Relaxed crystal structures

KSc2NbS4 (P2/c), relaxed in r2SCAN:
{"group": "P2/c", "cell": {"a": 13.5, "b": 3.72, "c": 6.474, "beta": 90.23}, "sites": [["K", "2e", 0, 0.2487, 0.25], ["Sc", "4g", 0.274, 0.2451, 0.2515], ["Nb", "2f", 0.5, 0.2191, 0.25], ["S", "4g", 0.1704, 0.2524, 0.5836], ["S", "4g", 0.3912, 0.2714, 0.9192]]}

KSc2PaS4 (R-3m), relaxed in r2SCAN:
{"group": "R-3m", "cell": {"a": 3.725, "c": 41.818}, "sites": [["Pa", "3a", 0, 0, 0], ["K", "3b", 0, 0, 0.5], ["Sc", "6c", 0, 0, 0.2543], ["S", "6c", 0, 0, 0.113], ["S", "6c", 0, 0, 0.3768]]}

CsSc2OsS2 (P-3m1), relaxed in r2SCAN:
{"group": "P-3m1", "cell": {"a": 3.645, "c": 11.788}, "sites": [["Os", "1a", 0, 0, 0], ["Cs", "1b", 0, 0, 0.5], ["Sc", "2d", "1/3", "2/3", 0.154], ["S", "2d", "2/3", "1/3", 0.2763]]}

Cs3Sc7Zr3S15 (Cm), relaxed in r2SCAN:
{"group": "Cm", "cell": {"a": 6.493, "b": 18.545, "c": 11.613, "beta": 100.65}, "sites": [["Cs", "2a", 0.19, 0, 0.5], ["Cs", "4b", 0.2982, 0.3173, 0.512], ["Zr", "2a", 0.7221, 0, 0.1257], ["Sc", "4b", 0.7045, 0.2002, 0.1524], ["Sc", "4b", 0.7013, 0.4048, 0.1459], ["Sc", "2a", 0.2656, 0, 0.8713], ["Sc", "4b", 0.2805, 0.2006, 0.8602], ["Zr", "4b", 0.2858, 0.4112, 0.883], ["S", "2a", 0.0188, 0, 0.0115], ["S", "4b", -0.0093, 0.2025, 0.0078], ["S", "4b", -0.0129, 0.3969, 0.0067], ["S", "2a", 0.4275, 0, 0.2621], ["S", "4b", 0.4093, 0.2002, 0.2654], ["S", "4b", 0.4115, 0.4, 0.2638], ["S", "2a", 0.5679, 0, 0.748], ["S", "4b", 0.5732, 0.1982, 0.7506], ["S", "4b", 0.5715, 0.4002, 0.7509]]}

K3Sc7Zr3S15 (Cm), relaxed in r2SCAN:
{"group": "Cm", "cell": {"a": 6.436, "b": 18.506, "c": 10.895, "beta": 101.61}, "sites": [["K", "2a", 0.185, 0, 0.5], ["K", "4b", 0.3239, 0.3114, 0.5064], ["Zr", "2a", 0.7042, 0, 0.1433], ["Sc", "4b", 0.7224, 0.198, 0.1505], ["Sc", "4b", 0.7267, 0.3986, 0.1534], ["Sc", "2a", 0.2952, 0, 0.8618], ["Zr", "4b", 0.292, 0.1976, 0.8636], ["Sc", "4b", 0.2785, 0.3998, 0.8519], ["S", "2a", 0.0094, 0, 0.0033], ["S", "4b", -0.0024, 0.1974, 0.0051], ["S", "4b", 0.0061, 0.399, 0.0039], ["S", "2a", 0.4321, 0, 0.2813], ["S", "4b", 0.4311, 0.2014, 0.2789], ["S", "4b", 0.4314, 0.4015, 0.2795], ["S", "2a", 0.5753, 0, 0.7287], ["S", "4b", 0.5744, 0.2015, 0.7247], ["S", "4b", 0.577, 0.4005, 0.7289]]}

K3Sc7Zr3S15 (Cm), relaxed in PBEsol:
{"group": "Cm", "cell": {"a": 6.341, "b": 18.248, "c": 10.804, "beta": 101.57}, "sites": [["K", "2a", 0.185, 0, 0.5], ["K", "4b", 0.3201, 0.3117, 0.5063], ["Zr", "2a", 0.7064, 0, 0.1437], ["Sc", "4b", 0.7177, 0.1986, 0.1487], ["Sc", "4b", 0.7236, 0.3988, 0.1524], ["Sc", "2a", 0.2937, 0, 0.8624], ["Zr", "4b", 0.2876, 0.1985, 0.8644], ["Sc", "4b", 0.279, 0.3997, 0.8542], ["S", "2a", 0.0072, 0, 0.0033], ["S", "4b", -0.0039, 0.1972, 0.0059], ["S", "4b", 0.0034, 0.399, 0.004], ["S", "2a", 0.4322, 0, 0.2823], ["S", "4b", 0.4284, 0.2012, 0.2803], ["S", "4b", 0.4299, 0.4012, 0.281], ["S", "2a", 0.5743, 0, 0.7283], ["S", "4b", 0.5701, 0.2012, 0.7238], ["S", "4b", 0.5747, 0.4005, 0.7275]]}

Rb3Sc7Zr3S15 (Cm), relaxed in r2SCAN:
{"group": "Cm", "cell": {"a": 6.448, "b": 18.529, "c": 11.218, "beta": 101.3}, "sites": [["Rb", "2a", 0.1875, 0, 0.5], ["Rb", "4b", 0.318, 0.313, 0.5058], ["Zr", "2a", 0.7008, 0, 0.1382], ["Sc", "4b", 0.7179, 0.1979, 0.1463], ["Sc", "4b", 0.7225, 0.3987, 0.1483], ["Sc", "2a", 0.2945, 0, 0.8656], ["Zr", "4b", 0.2905, 0.1975, 0.8676], ["Sc", "4b", 0.2775, 0.3997, 0.8566], ["S", "2a", 0.0075, 0, 0.0029], ["S", "4b", -0.0054, 0.1975, 0.005], ["S", "4b", 0.0035, 0.3989, 0.0036], ["S", "2a", 0.4278, 0, 0.2724], ["S", "4b", 0.4247, 0.2012, 0.2701], ["S", "4b", 0.4262, 0.4016, 0.2704], ["S", "2a", 0.5767, 0, 0.7369], ["S", "4b", 0.574, 0.2015, 0.7333], ["S", "4b", 0.5773, 0.4005, 0.7374]]}

Na3Sc7Zr3S15 (Cm), relaxed in r2SCAN:
{"group": "Cm", "cell": {"a": 6.398, "b": 18.437, "c": 10.213, "beta": 102.5}, "sites": [["Na", "2a", 0.182, 0, 0.5], ["Na", "4b", 0.3378, 0.3086, 0.5081], ["Zr", "2a", 0.7148, 0, 0.156], ["Sc", "4b", 0.7342, 0.1983, 0.1607], ["Sc", "4b", 0.7384, 0.3984, 0.166], ["Sc", "2a", 0.2969, 0, 0.8529], ["Zr", "4b", 0.2961, 0.1978, 0.854], ["Sc", "4b", 0.281, 0.4001, 0.8412], ["S", "2a", 0.0149, 0, 0.0047], ["S", "4b", 0.0065, 0.1971, 0.0057], ["S", "4b", 0.0132, 0.3991, 0.0051], ["S", "2a", 0.4445, 0, 0.3035], ["S", "4b", 0.449, 0.2018, 0.3003], ["S", "4b", 0.4462, 0.4013, 0.302], ["S", "2a", 0.5711, 0, 0.7091], ["S", "4b", 0.5759, 0.2018, 0.7042], ["S", "4b", 0.5756, 0.4003, 0.7087]]}

K3Sc7Zr3Se15 (Cm), relaxed in PBEsol:
{"group": "Cm", "cell": {"a": 6.615, "b": 19.029, "c": 11.273, "beta": 101.48}, "sites": [["K", "2a", 0.185, 0, 0.5], ["K", "4b", 0.3238, 0.3108, 0.5053], ["Zr", "2a", 0.7087, 0, 0.1432], ["Sc", "4b", 0.7184, 0.1989, 0.1488], ["Sc", "4b", 0.726, 0.3993, 0.1519], ["Sc", "2a", 0.2974, 0, 0.8602], ["Zr", "4b", 0.2885, 0.1996, 0.864], ["Sc", "4b", 0.2826, 0.3992, 0.8529], ["Se", "2a", 0.0095, 0, 0.002], ["Se", "4b", -0.002, 0.1969, 0.0063], ["Se", "4b", 0.0056, 0.3988, 0.0029], ["Se", "2a", 0.4369, 0, 0.2856], ["Se", "4b", 0.4299, 0.2008, 0.2836], ["Se", "4b", 0.4323, 0.4013, 0.2833], ["Se", "2a", 0.5779, 0, 0.7236], ["Se", "4b", 0.5696, 0.2009, 0.7198], ["Se", "4b", 0.5773, 0.4004, 0.7237]]}

Na3Sc7Zr3S15 (Cm), relaxed in r2SCAN:
{"group": "Cm", "cell": {"a": 6.414, "b": 18.51, "c": 9.739, "beta": 90.16}, "sites": [["Na", "2a", 0, 0, 0.5], ["Na", "4b", 0.0022, 0.1989, 0.4979], ["Zr", "2a", 0.6526, 0, 0.1536], ["Sc", "4b", 0.6698, 0.1972, 0.1634], ["Sc", "4b", 0.6742, 0.3993, 0.1612], ["Sc", "2a", 0.3398, 0, 0.8387], ["Zr", "4b", 0.3381, 0.1972, 0.8468], ["Sc", "4b", 0.3251, 0.3999, 0.8345], ["S", "2a", 0.0076, 0, -0.0019], ["S", "4b", -0.0061, 0.198, 0.0022], ["S", "4b", 0.0033, 0.3996, -0.0001], ["S", "2a", 0.3324, 0, 0.3035], ["S", "4b", 0.3352, 0.2009, 0.3016], ["S", "4b", 0.3371, 0.4018, 0.3029], ["S", "2a", 0.6655, 0, 0.6974], ["S", "4b", 0.6689, 0.2016, 0.6947], ["S", "4b", 0.6639, 0.3993, 0.6973]]}

Na3Sc8Zr3S16 (R3m), relaxed in PBEsol:
{"group": "R3m", "cell": {"a": 7.324, "c": 37.739}, "sites": [["Zr", "9b", 0.5186, 0.4814, 0], ["Na", "9b", 0.5, 0.5, 0.501], ["Sc", "3a", 0, 0, 0.254], ["Sc", "9b", 0.4994, 0.5006, 0.2548], ["Sc", "3a", 0, 0, 0.7466], ["Sc", "9b", 0.5004, 0.4996, 0.7472], ["S", "3a", 0, 0, 0.118], ["S", "9b", 0.4993, 0.5007, 0.1167], ["S", "3a", 0, 0, 0.8842], ["S", "9b", 0.4995, 0.5005, 0.8845], ["S", "3a", 0, 0, 0.3707], ["S", "9b", 0.5039, 0.4961, 0.374], ["S", "3a", 0, 0, 0.6234], ["S", "9b", 0.5014, 0.4986, 0.6294]]}

Na3Sc8Zr3S16 (R3m), relaxed in r2SCAN:
{"group": "R3m", "cell": {"a": 7.408, "c": 38.055}, "sites": [["Zr", "9b", 0.5205, 0.4795, 0], ["Na", "9b", 0.4998, 0.5002, 0.5012], ["Sc", "3a", 0, 0, 0.2532], ["Sc", "9b", 0.4992, 0.5008, 0.2542], ["Sc", "3a", 0, 0, 0.7479], ["Sc", "9b", 0.5004, 0.4996, 0.7481], ["S", "3a", 0, 0, 0.1185], ["S", "9b", 0.4993, 0.5007, 0.1173], ["S", "3a", 0, 0, 0.8839], ["S", "9b", 0.4993, 0.5007, 0.8842], ["S", "3a", 0, 0, 0.3716], ["S", "9b", 0.5023, 0.4977, 0.3749], ["S", "3a", 0, 0, 0.6229], ["S", "9b", 0.5027, 0.4973, 0.6288]]}

Na3Sc8Zr3S16 (P63/mmc), relaxed in r2SCAN:
{"group": "P6_3/mmc", "cell": {"a": 7.343, "c": 25.755}, "sites": [["Na", "6g", 0.5, 0, 0], ["S", "4f", "1/3", "2/3", 0.0729], ["S", "12k", 0.8344, 0.6688, 0.0744], ["Sc", "4f", "2/3", "1/3", 0.1278], ["Sc", "12k", 0.1665, 0.333, 0.1286], ["S", "4e", 0, 0, 0.1892], ["S", "12k", 0.5004, 0.0008, 0.1878], ["Zr", "6h", 0.8295, 0.659, 0.25]]}

Na3Sc8Zr3S16 (R3m), relaxed in r2SCAN:
{"group": "R3m", "cell": {"a": 7.455, "c": 36.94}, "sites": [["Zr", "9b", 0.5203, 0.4797, 0], ["Na", "9b", 0.4994, 0.5006, 0.5013], ["Sc", "3a", 0, 0, 0.0011], ["Sc", "9b", 0.4968, 0.5032, 0.2517], ["Sc", "3a", 0, 0, 0.5016], ["Sc", "9b", 0.5024, 0.4976, 0.7508], ["S", "3a", 0, 0, 0.12], ["S", "9b", 0.4897, 0.5103, 0.1229], ["S", "3a", 0, 0, 0.8828], ["S", "9b", 0.5097, 0.4903, 0.8785], ["S", "3a", 0, 0, 0.3725], ["S", "9b", 0.5024, 0.4976, 0.3766], ["S", "3a", 0, 0, 0.6221], ["S", "9b", 0.4997, 0.5003, 0.6287]]}
